Relaxed crystal structures

Gd2Co2Zn (Immm), relaxed in r2SCAN:
{"group": "Immm", "cell": {"a": 4.187, "b": 5.37, "c": 8.337}, "sites": [["Gd", "4i", 0, 0, 0.2937], ["Co", "4g", 0, 0.2871, 0], ["Zn", "2b", 0, 0.5, 0.5]]}

Co7ZnN2 (Fm-3m), relaxed in r2SCAN:
{"group": "Fm-3m", "cell": {"a": 7.423}, "sites": [["Zn", "4a", 0, 0, 0], ["Co", "4b", 0.5, 0.5, 0.5], ["Co", "24d", 0, 0.25, 0.25], ["N", "8c", 0.25, 0.25, 0.25]]}
